Relaxed structures from a DFT study of these cases:
- an O vacancy with added F near the interface of amorphous Al2O3 on amorphous In3GaZn2O8
- an O vacancy near the interface of amorphous Al2O3 on amorphous In3GaZn2O8

They can include metastable forms and reference structures, such as a clean host or a free molecule. Learned potentials proposed many of the starting structures, and made any amorphous part.

A periodic cell (Al52FGa10In30O157Zn20, charge +1), relaxed in r2SCAN:
270
Lattice="11 0 0 0 11 0 0 0 26.1985" pbc="T T T"
In 8.201 3.518 0.273
O 7.548 9.489 0.486
In 2.654 3.844 0.622
O 5.671 7.323 0.565
O 1.233 7.651 0.625
Zn 3.425 0.349 0.78
O 10.649 10.691 0.792
Zn 8.66 0.085 0.992
O 6.089 3.216 1.019
Ga 5.854 5.439 1.008
In 3.477 7.542 1.049
O 9.547 4.737 1.281
O 4.003 5.299 1.374
In 0.093 6.161 1.468
Zn 0.974 9.421 1.453
O 9.039 2.019 1.625
O 3.004 9.65 1.637
Zn 10.852 2.855 1.68
O 3.308 2.068 1.912
O 1.176 4.263 2.148
In 7.735 8.437 2.285
O 9.432 7.271 2.507
O 0.709 1.26 2.558
In 5.447 2.089 2.636
O 6.814 5.905 2.62
O 5.444 0.042 2.925
O 8.665 10.347 2.884
Zn 8.655 5.412 2.959
O 3.87 7.376 3.075
Ga 10.413 0.062 3.234
Zn 4.152 5.201 3.37
Ga 2.264 1.634 3.456
O 0.311 9.443 3.496
In 4.145 9.52 3.522
Zn 8.956 2.478 3.61
O 0.654 6.625 3.601
O 6.319 8.703 3.819
O 7.18 1.924 3.935
O 4.965 3.597 3.95
O 9.633 4.252 4.219
Ga 10.28 7.838 4.166
In 0.821 4.571 4.254
Zn 2.39 7.177 4.373
In 7.12 10.753 4.366
O 2.902 0.218 4.485
O 10.027 1.192 4.651
In 6.569 6.769 4.732
O 2.846 5.349 4.791
O 1.765 2.751 4.853
O 8.595 7.351 4.987
Zn 1.336 9.786 5.248
O 3.017 8.741 5.287
In 6.196 2.891 5.569
O 7.051 4.939 5.753
O 10.919 8.247 5.911
O 5.993 0.49 5.965
O 8.409 10.154 5.986
Zn 4.045 0.591 6.069
O 5.218 6.913 6.306
Zn 1.067 1.73 6.389
In 9.271 4.393 6.359
O 0.647 4.933 6.352
O 4.313 2.542 6.493
In 2.815 4.134 6.47
In 9.345 0.886 6.629
O 7.949 2.686 6.755
O 0.739 10.813 6.837
In 8.879 8.296 6.923
Zn 0.437 6.686 7.024
O 10.454 2.603 7.19
In 3.938 8.25 7.184
Zn 5.891 5.405 7.322
O 9.454 6.169 7.565
O 4.216 10.318 7.641
O 2.039 2.662 7.825
O 1.845 7.825 7.852
In 6.475 10.702 7.898
O 4.112 4.757 8.105
O 7.123 8.646 8.051
Ga 0.876 9.487 8.135
O 8.399 0.538 8.492
In 3.994 2.501 8.649
O 10.171 8.959 8.702
O 5.903 1.63 8.843
In 7.702 2.704 8.882
O 6.798 4.757 8.927
In 0.327 3.013 9.116
Zn 8.6 5.56 9.238
O 4.38 8.036 9.29
O 9.376 3.787 9.722
Zn 2.263 7.543 9.823
O 1.783 9.667 9.758
In 3.946 10.114 9.851
In 6.546 8.189 10.003
O 3.288 1.088 10.05
O 10.854 1.195 10.071
In 4.796 5.19 10.08
O 6.082 10.253 10.191
Ga 10.156 8.007 10.319
In 9.159 0.087 10.357
O 1.808 3.734 10.378
O 8.505 7.149 10.387
Zn 1.486 0.413 10.618
O 0.54 6.89 10.625
O 4.626 3.222 10.664
Zn 5.861 1.52 10.877
O 7.87 1.674 10.949
O 3.186 6.31 11.05
O 6.005 6.468 11.173
Ga 2.992 2.715 11.526
O 9.843 9.474 11.506
In 1.43 5.287 11.834
In 9.124 2.996 11.912
O 3.702 9.519 11.991
Zn 7.857 6.388 12.138
O 2.011 1.292 12.265
In 4.467 7.466 12.294
O 10.808 3.984 12.398
O 7.88 4.547 12.609
O 6.244 8.58 12.621
O 5.234 1.228 12.686
O 2.911 4.046 12.822
Zn 5.481 10.344 12.785
O 9.981 1.359 13.24
Ga 9.922 8.939 13.301
O 8.687 7.557 13.484
Ga 0.799 1.425 13.59
In 2.452 9.461 13.649
O 0.625 8.367 13.723
O 0.909 5.65 13.989
O 3.4 7.514 14.01
Al 10.939 4.222 14.123
Ga 5.856 2.051 14.182
O 5.649 3.891 14.273
Al 7.49 4.213 14.296
O 7.683 2.402 14.418
Zn 3.805 4.473 14.373
In 7.11 8.493 14.554
O 6.338 10.442 14.639
O 1.328 10.962 14.578
O 0.902 2.877 14.717
O 9.418 9.92 14.808
Al 0.762 7.07 14.937
O 9.423 4.499 14.984
In 9.123 1.072 15.197
O 7.262 5.69 15.361
O 3.063 9.376 15.716
O 10.21 7.234 15.836
O 5.228 1.561 15.916
O 4.039 5.753 15.923
Al 8.963 5.958 15.934
Al 3.634 7.624 15.859
O 5.611 7.665 15.931
O 1.92 6.872 16.22
Al 6.13 0.052 16.258
O 2.989 3.522 16.303
Al 9.773 8.942 16.29
Al 1.825 10.524 16.276
Al 5.758 5.835 16.4
Al 1.215 2.651 16.472
O 8.079 8.443 16.586
O 10.378 2.072 16.683
Al 2.389 5.203 16.746
O 7.809 0.386 16.771
O 2.013 1.15 16.904
O 0.294 9.694 16.926
Al 4.522 2.843 16.967
O 0.651 4.307 17.089
O 5.717 4.161 17.249
Al 9.765 3.568 17.432
O 5.498 9.838 17.36
O 8.883 5.145 17.51
Al 6.536 8.281 17.459
O 8.033 2.861 17.814
O 3.888 7.735 17.91
O 6.633 6.394 17.961
Al 7.269 4.436 18.105
O 2.595 10.243 18.195
Al 7.893 1.204 18.336
Al 4.108 9.412 18.355
O 4.174 1.985 18.46
O 2.563 5.316 18.515
Al 2.498 1.122 18.73
Al 0.866 9.586 18.657
O 1.431 2.603 18.885
Al 1.098 4.383 19.09
Al 2.792 6.964 19.06
O 1.352 7.952 19.141
O 6.457 0.603 19.19
O 10.145 3.489 19.245
O 6.87 8.573 19.203
O 9.319 0.862 19.34
O 10.177 9.068 19.258
O 0.791 0.232 19.485
Al 10.859 1.858 19.529
O 10.992 5.724 19.463
Al 7.217 6.865 19.648
O 7.537 4.668 19.874
Al 10.686 7.422 19.876
Al 5.02 1.483 19.965
Al 9.401 5.047 20.022
O 8.911 6.825 20.072
O 4.568 9.463 20.09
Al 9.479 10.332 20.239
Al 6.36 9.968 20.29
O 3.299 0.876 20.463
O 3.419 6.79 20.735
O 5.945 6.316 20.777
O 5.877 2.82 20.93
O 1.742 4.395 21.015
O 7.972 10.244 21.065
Al 6.156 4.596 21.233
Al 0.982 0.172 21.348
O 0.379 1.906 21.267
O 2.039 9.733 21.337
O 5.559 0.343 21.442
Al 3.757 10.379 21.498
O 0.28 7.34 21.567
Al 4.965 7.537 21.631
O 10.443 10.342 21.682
O 9.709 4.809 21.806
Al 2.925 5.469 21.774
O 6.272 8.726 21.926
Al 1.314 3.067 22.122
Al 6.452 1.688 22.221
O 4.325 4.5 22.258
Al 1.756 8.207 22.288
Al 0.148 5.78 22.527
O 3.659 8.487 22.562
Al 7.651 9.516 22.624
O 8.156 2.163 22.697
O 7.137 4.751 22.786
Al 8.696 3.882 22.927
O 1.963 6.363 23.032
O 2.648 2.393 23.118
O 1.07 0.277 23.177
O 0.595 4.103 23.317
O 3.885 10.932 23.342
O 5.23 6.699 23.414
Al 10.713 10.056 23.425
Al 4.109 3.283 23.511
O 9.132 9.035 23.507
O 7.059 10.938 23.637
O 5.537 2.233 23.662
Al 2.493 0.792 23.943
O 0.896 8.676 23.89
Al 6.609 5.861 24.078
O 10.545 6.402 24.138
Al 4.264 7.974 24.114
Al 8.35 1.122 24.165
Al 5.341 10.883 24.355
O 9.928 0.431 24.545
Al 9.327 7.603 24.513
O 9.274 3.902 24.602
O 7.58 7.274 24.629
O 5.375 9.165 24.805
Al 1.337 7.043 24.895
Al 0.019 4.132 24.956
O 3.097 7.4 25.212
O 4.059 3.416 25.285
O 7.452 1.834 25.473
O 2.005 0.589 25.606
Al 5.645 2.423 25.6
O 6.641 4.92 25.567
Al 6.63 8.367 25.744
Al 0.249 0.85 25.796
O 4.971 0.775 25.829
O 1.177 5.259 25.767
O 0.346 2.645 25.928
F 9.727 7.872 26.129

A periodic cell (Al52FGa10In30O157Zn20, charge +1), relaxed in r2SCAN:
270
Lattice="11 0 0 0 11 0 0 0 26.1985" pbc="T T T"
In 8.266 3.501 0.28
O 5.462 7.019 0.331
O 7.477 9.375 0.34
O 0.008 10.343 0.448
In 2.703 3.575 0.67
O 9.314 5.414 0.709
O 1.177 7.435 0.738
Zn 3.541 0.322 0.75
Zn 6.712 0.044 0.862
Ga 5.725 5.216 0.977
In 3.406 7.378 1.039
O 6.057 3.159 1.099
In 9.357 9.293 1.217
O 3.878 5.132 1.424
Zn 0.052 2.299 1.491
In 0.283 5.769 1.579
O 3.179 9.591 1.633
O 9.204 2.544 1.756
Zn 1.271 9.884 1.803
O 3.351 1.977 1.952
O 1.047 3.868 2.323
O 9.43 7.582 2.422
O 5.72 0.094 2.497
O 0.86 0.864 2.616
O 6.602 5.689 2.605
Zn 8.51 5.847 2.62
O 8.781 10.69 2.676
In 5.398 2.156 2.786
O 3.882 7.248 3.071
Zn 4.114 5.189 3.421
Ga 2.347 1.556 3.524
In 4.247 9.452 3.511
Ga 10.32 0.138 3.6
Zn 8.847 2.805 3.594
O 0.602 6.507 3.586
O 0.25 9.478 3.57
O 9.457 4.622 3.927
O 7.17 1.969 3.957
Ga 10.216 7.761 4.109
O 6.137 8.902 4.125
O 4.76 3.551 4.171
In 7.239 10.695 4.215
O 3.46 0.303 4.307
Zn 2.329 7.109 4.333
In 0.65 4.367 4.37
O 10.07 1.611 4.63
In 6.46 6.896 4.558
O 2.654 5.275 4.818
O 1.819 2.592 4.943
O 8.556 7.178 5.026
O 2.977 8.699 5.196
Zn 1.226 9.516 5.322
In 6.314 2.886 5.649
O 6.865 5.015 5.636
O 8.907 10.216 5.566
O 10.895 8.111 5.855
O 6.315 0.485 5.984
In 8.96 5.062 6.035
Zn 4.281 0.508 6.051
O 5.146 6.924 6.22
In 3.154 3.951 6.261
O 0.093 4.869 6.3
In 9.205 1.094 6.497
Zn 1.233 1.594 6.583
O 4.505 2.392 6.598
O 8.147 2.988 6.731
O 1.207 10.661 6.827
In 8.926 8.462 6.87
Zn 0.399 6.596 7.077
In 3.919 8.27 7.124
Zn 5.892 5.518 7.306
O 10.658 2.005 7.552
O 9.392 6.465 7.646
O 4.295 10.312 7.608
O 2.139 2.877 7.767
O 1.815 7.773 7.847
O 7.173 8.752 7.969
In 6.434 10.775 8.009
O 4.202 4.747 8.066
Ga 0.967 9.487 8.198
O 8.372 0.563 8.369
In 4.011 2.559 8.719
In 7.796 2.804 8.848
O 10.205 9.164 8.752
O 5.967 1.742 8.889
O 6.854 4.86 8.887
In 0.397 3.046 9.15
Zn 8.67 5.623 9.249
O 4.395 8.045 9.228
O 9.455 3.872 9.694
Zn 2.306 7.523 9.807
O 1.825 9.667 9.828
In 6.585 8.191 9.925
In 3.962 10.116 9.881
O 3.277 1.085 10.005
In 4.848 5.225 10.058
In 9.288 0.095 10.165
O 6.086 10.237 10.172
Ga 10.185 8.072 10.323
O 10.876 1.354 10.394
O 1.891 3.761 10.388
O 8.527 7.228 10.39
O 0.55 6.911 10.572
Zn 1.518 0.449 10.683
O 4.659 3.267 10.713
Zn 5.976 1.638 10.911
O 7.968 1.681 10.853
O 3.23 6.339 11.05
O 6.035 6.519 11.152
O 9.884 9.536 11.495
Ga 3.034 2.773 11.591
In 1.458 5.336 11.827
In 9.229 2.954 11.866
O 3.726 9.554 12.015
Zn 7.899 6.399 12.127
O 2.117 1.318 12.333
In 4.499 7.499 12.313
O 10.871 4.004 12.36
O 7.933 4.534 12.544
O 6.255 8.607 12.647
O 5.295 1.264 12.668
Zn 5.512 10.377 12.793
O 2.928 4.118 12.851
O 10.019 1.419 13.298
Ga 9.934 8.994 13.287
O 8.711 7.596 13.46
Ga 0.837 1.461 13.606
O 0.637 8.418 13.725
In 2.47 9.506 13.68
O 0.895 5.706 13.955
O 3.412 7.561 14.024
Al 10.957 4.256 14.082
Ga 5.88 2.094 14.18
O 5.678 3.938 14.23
Al 7.537 4.242 14.245
O 7.697 2.434 14.428
Zn 3.84 4.526 14.392
In 7.139 8.523 14.558
O 6.355 10.477 14.639
O 1.319 10.991 14.608
O 0.932 2.935 14.711
O 9.416 9.944 14.81
O 9.434 4.542 14.909
Al 0.752 7.109 14.926
In 9.127 1.099 15.209
O 7.285 5.724 15.327
O 10.202 7.265 15.834
O 3.032 9.401 15.765
O 5.231 1.595 15.899
O 4.051 5.785 15.94
Al 8.987 5.957 15.911
Al 3.628 7.647 15.875
O 5.615 7.687 15.928
O 1.905 6.876 16.21
Al 6.135 0.087 16.255
O 2.998 3.557 16.297
Al 9.756 8.97 16.299
Al 1.787 10.557 16.318
Al 5.786 5.857 16.379
Al 1.21 2.676 16.455
O 8.064 8.493 16.595
O 10.388 2.094 16.673
O 7.811 0.411 16.78
Al 2.39 5.222 16.752
O 2.032 1.198 16.903
Al 4.539 2.885 16.945
O 0.253 9.732 16.978
O 0.656 4.301 17.136
O 5.755 4.179 17.212
O 5.465 9.873 17.333
Al 6.511 8.312 17.446
Al 9.781 3.553 17.488
O 8.912 5.136 17.477
O 8.052 2.868 17.836
O 3.836 7.786 17.873
O 6.651 6.397 17.95
Al 7.298 4.455 18.09
O 2.51 10.312 18.226
Al 4.04 9.473 18.292
Al 7.882 1.215 18.354
O 4.192 2.061 18.449
O 2.544 5.345 18.513
Al 2.541 1.19 18.731
Al 0.804 9.626 18.731
O 1.387 2.554 18.935
Al 2.772 7.002 19.04
Al 1.095 4.372 19.109
O 6.423 0.619 19.158
O 6.803 8.577 19.188
O 10.163 3.5 19.301
O 1.357 8.016 19.264
O 10.126 9.057 19.304
O 9.276 0.889 19.399
O 0.029 5.747 19.548
Al 10.845 1.827 19.62
Al 7.212 6.889 19.639
O 0.654 0.157 19.698
O 7.57 4.657 19.863
Al 5.037 1.529 19.955
Al 10.66 7.443 19.962
O 4.468 9.576 20.012
Al 9.422 5.068 20.071
O 8.901 6.823 20.062
Al 6.276 9.987 20.234
Al 9.466 10.342 20.29
O 3.311 0.969 20.428
O 3.502 6.752 20.643
O 5.994 6.309 20.803
O 5.957 2.797 20.936
O 1.814 4.286 20.93
O 7.895 10.244 21.017
Al 6.202 4.576 21.191
O 5.511 0.376 21.423
O 0.294 1.888 21.383
Al 3.735 10.494 21.446
Al 0.8 0.16 21.638
Al 2.948 5.425 21.643
Al 4.923 7.47 21.64
O 2.019 9.873 21.582
O 0.17 7.432 21.69
O 6.08 8.784 21.83
O 10.319 10.255 21.844
O 9.745 4.862 21.865
Al 1.35 3.046 22.085
Al 6.496 1.639 22.247
O 4.367 4.508 22.209
Al 1.744 8.213 22.341
Al 7.498 9.444 22.533
Al 0.202 5.816 22.644
O 3.601 8.372 22.593
O 7.149 4.69 22.739
O 8.224 2.145 22.829
O 1.977 6.31 22.828
Al 8.717 3.885 22.913
O 2.726 2.386 23.012
O 0.609 4.027 23.308
O 5.261 6.66 23.448
O 8.713 8.643 23.385
Al 10.2 9.502 23.446
O 3.883 10.912 23.375
O 0.965 0.462 23.499
Al 4.15 3.29 23.459
O 6.968 10.953 23.547
O 5.593 2.279 23.651
O 0.784 8.723 23.916
Al 2.568 0.886 23.97
Al 6.53 5.658 24.077
Al 4.221 7.879 24.143
Al 8.321 0.962 24.212
Al 5.343 10.749 24.326
O 10.828 6.28 24.404
O 9.701 10.956 24.494
O 9.242 4.274 24.609
O 5.413 9.039 24.805
Al 0.058 3.869 24.932
O 7.61 6.775 24.952
Al 1.123 7.426 25.109
O 4.026 3.291 25.249
O 2.924 7.494 25.192
Al 0.296 0.521 25.27
Al 9.278 6.275 25.29
O 6.424 4.483 25.415
Al 5.725 2.558 25.527
O 7.51 1.743 25.574
O 2.162 0.824 25.676
O 10.873 2.251 25.659
Al 6.628 8.085 25.744
O 5.18 0.704 25.837
F 9.773 7.888 25.861
O 1.155 4.673 26.036

A periodic cell (Al52FGa10In30O157Zn20, charge +1), relaxed in HSE06:
270
Lattice="11 0 0 0 11 0 0 0 26.1985" pbc="T T T"
In 8.274 3.531 0.295
O 7.464 9.46 0.29
O 5.549 7.054 0.365
In 2.587 3.785 0.609
O 1.246 7.58 0.708
O 10.848 10.436 0.704
Zn 6.695 0.148 0.842
Zn 3.458 0.372 0.782
Ga 5.758 5.248 0.996
O 9.308 5.195 0.959
In 3.472 7.402 1.046
O 6.045 3.207 1.089
In 9.216 9.281 1.335
O 3.902 5.194 1.398
In 0.106 6.071 1.525
Zn 1.214 9.412 1.62
O 3.169 9.606 1.63
O 9.146 2.35 1.714
Zn 10.995 2.649 1.72
O 3.288 2.088 1.881
O 1.084 4.194 2.185
O 9.466 7.529 2.404
O 5.678 0.142 2.459
O 0.831 1.085 2.6
O 6.553 5.725 2.67
Zn 8.48 5.714 2.682
In 5.352 2.183 2.756
O 8.73 10.644 2.787
O 3.891 7.295 3.074
Ga 10.389 0.198 3.416
Zn 4.131 5.221 3.413
Ga 2.351 1.629 3.491
O 0.247 9.503 3.529
In 4.223 9.519 3.496
Zn 8.837 2.709 3.583
O 0.6 6.607 3.601
O 7.111 1.978 3.952
O 9.478 4.519 3.985
O 4.74 3.559 4.142
Ga 10.195 7.808 4.136
O 6.103 8.954 4.118
O 3.454 0.382 4.288
In 0.679 4.517 4.318
Zn 2.354 7.166 4.329
In 7.216 10.726 4.286
O 10.015 1.491 4.641
In 6.461 6.953 4.575
O 2.684 5.333 4.834
O 1.775 2.697 4.884
O 8.553 7.189 4.997
O 2.961 8.773 5.194
Zn 1.192 9.574 5.309
In 6.284 2.922 5.625
O 6.87 5.04 5.645
O 8.74 10.187 5.733
O 10.855 8.18 5.875
O 6.276 0.535 6.017
In 8.969 5.001 6.049
Zn 4.266 0.55 6.054
O 5.158 6.976 6.23
In 3.091 3.98 6.277
O 0.117 4.936 6.266
In 9.188 1.063 6.527
Zn 1.153 1.666 6.518
O 4.478 2.45 6.586
O 8.1 2.973 6.731
O 1.132 10.718 6.826
In 8.887 8.438 6.902
Zn 0.373 6.648 7.059
In 3.905 8.304 7.111
Zn 5.868 5.525 7.293
O 10.593 2.138 7.484
O 9.349 6.44 7.629
O 4.298 10.328 7.606
O 2.118 2.867 7.766
O 1.804 7.811 7.83
O 7.147 8.759 8.001
In 6.439 10.783 8.014
O 4.171 4.762 8.062
Ga 0.939 9.514 8.182
O 8.362 0.591 8.429
In 4.001 2.553 8.697
In 7.774 2.804 8.843
O 10.195 9.142 8.756
O 5.953 1.745 8.912
O 6.819 4.853 8.888
In 0.36 3.036 9.14
Zn 8.627 5.622 9.247
O 4.367 8.059 9.213
O 9.418 3.865 9.713
Zn 2.273 7.548 9.795
O 1.819 9.68 9.804
In 6.546 8.181 9.907
In 3.953 10.118 9.862
O 3.285 1.079 9.978
In 4.806 5.235 10.034
In 9.246 0.122 10.231
O 6.063 10.214 10.194
O 10.875 1.323 10.33
Ga 10.152 8.083 10.325
O 1.815 3.794 10.386
O 8.501 7.225 10.401
O 0.527 6.941 10.605
Zn 1.529 0.462 10.659
O 4.601 3.286 10.697
Zn 5.941 1.673 10.926
O 7.952 1.706 10.903
O 3.199 6.346 11.033
O 5.996 6.522 11.126
O 9.846 9.535 11.515
Ga 2.974 2.834 11.569
In 1.415 5.362 11.83
In 9.203 2.995 11.882
O 3.711 9.534 12.019
Zn 7.86 6.422 12.142
O 2.098 1.367 12.299
In 4.469 7.486 12.291
O 10.852 4.003 12.391
O 7.933 4.559 12.605
O 5.335 1.238 12.693
O 6.221 8.553 12.696
O 2.907 4.164 12.841
Zn 5.519 10.347 12.776
O 10.039 1.432 13.319
Ga 9.928 8.979 13.302
O 8.693 7.603 13.495
Ga 0.858 1.459 13.609
In 2.479 9.449 13.684
O 0.631 8.409 13.762
O 0.866 5.705 13.96
O 3.422 7.512 14.023
Al 10.963 4.238 14.111
Ga 5.896 2.051 14.212
O 5.68 3.892 14.267
Al 7.527 4.214 14.285
Zn 3.852 4.5 14.382
O 7.706 2.415 14.46
In 7.118 8.505 14.58
O 1.405 10.993 14.589
O 0.96 2.924 14.727
O 6.36 10.452 14.66
O 9.446 9.949 14.823
O 9.456 4.501 14.985
Al 0.761 7.089 14.951
In 9.145 1.089 15.214
O 7.292 5.678 15.375
O 3.063 9.355 15.751
O 5.25 1.56 15.935
Al 8.992 5.941 15.94
O 10.214 7.24 15.858
Al 3.644 7.607 15.871
O 4.065 5.749 15.953
O 5.63 7.652 15.953
O 1.93 6.837 16.218
Al 6.155 0.05 16.275
O 3.018 3.519 16.33
Al 9.78 8.953 16.287
Al 1.84 10.529 16.296
Al 5.788 5.828 16.41
Al 1.237 2.653 16.468
O 8.087 8.471 16.594
O 10.407 2.075 16.68
O 7.828 0.393 16.787
Al 2.421 5.191 16.774
O 2.017 1.156 16.937
O 0.305 9.694 16.936
Al 4.546 2.838 16.985
O 0.682 4.282 17.133
O 5.746 4.153 17.257
O 5.513 9.832 17.37
Al 9.79 3.547 17.451
O 8.915 5.125 17.514
Al 6.551 8.275 17.465
O 8.062 2.849 17.834
O 3.889 7.724 17.925
O 6.668 6.379 17.968
Al 7.301 4.427 18.095
O 2.597 10.244 18.205
Al 4.109 9.405 18.342
Al 7.911 1.195 18.352
O 4.196 1.982 18.474
O 2.57 5.306 18.544
Al 0.872 9.572 18.664
Al 2.519 1.119 18.751
O 1.453 2.583 18.961
Al 1.093 4.365 19.084
Al 2.802 6.954 19.08
O 6.472 0.591 19.201
O 1.368 7.947 19.166
O 6.87 8.55 19.211
O 10.17 3.466 19.259
O 10.185 9.04 19.265
O 9.334 0.843 19.354
O 0.791 0.196 19.526
O 10.992 5.709 19.454
Al 10.878 1.83 19.556
Al 7.231 6.849 19.655
O 7.559 4.645 19.866
Al 10.7 7.4 19.89
Al 5.042 1.465 19.97
Al 9.415 5.027 20.026
O 8.92 6.801 20.099
O 4.567 9.473 20.077
Al 9.485 10.305 20.239
Al 6.355 9.953 20.276
O 3.329 0.865 20.463
O 3.439 6.756 20.748
O 5.965 6.284 20.786
O 5.904 2.793 20.939
O 7.967 10.221 21.049
O 1.696 4.405 21.057
Al 6.206 4.561 21.204
O 0.364 1.855 21.304
Al 0.954 0.125 21.389
O 2.056 9.725 21.391
O 5.571 0.328 21.459
Al 3.768 10.375 21.481
O 0.314 7.283 21.569
Al 4.973 7.485 21.66
O 10.428 10.279 21.699
O 9.735 4.741 21.801
Al 2.933 5.44 21.786
O 6.25 8.709 21.926
Al 1.315 3.026 22.117
Al 6.459 1.67 22.244
O 4.306 4.452 22.271
Al 1.767 8.167 22.309
Al 0.202 5.691 22.499
O 3.654 8.421 22.591
Al 7.627 9.504 22.6
O 8.153 2.098 22.762
O 7.171 4.696 22.75
Al 8.721 3.813 22.919
O 2.648 2.314 23.074
O 1.97 6.308 23.051
O 1.025 0.217 23.235
O 0.61 4.028 23.337
O 3.891 10.895 23.348
O 5.235 6.642 23.412
O 9.074 8.92 23.442
Al 10.672 9.965 23.436
Al 4.081 3.225 23.5
O 5.551 2.239 23.675
O 7.052 10.899 23.656
Al 2.483 0.738 23.93
O 0.861 8.605 23.887
Al 6.558 5.714 24.071
O 10.551 6.304 24.107
Al 4.247 7.887 24.141
Al 8.335 1.066 24.249
Al 5.345 10.796 24.329
Al 9.285 7.458 24.377
O 9.891 0.307 24.571
O 9.282 3.782 24.593
O 7.588 7.061 24.688
O 5.365 9.082 24.825
Al 1.308 6.978 24.892
Al 0.015 4.046 24.963
O 3.044 7.359 25.216
O 3.982 3.324 25.275
O 6.468 4.599 25.438
O 2.059 0.551 25.606
O 7.445 1.749 25.609
Al 5.677 2.568 25.566
Al 0.266 0.716 25.749
O 5.103 0.739 25.832
O 1.157 5.18 25.781
Al 6.586 8.168 25.752
O 0.356 2.531 25.916
F 9.803 7.984 25.912
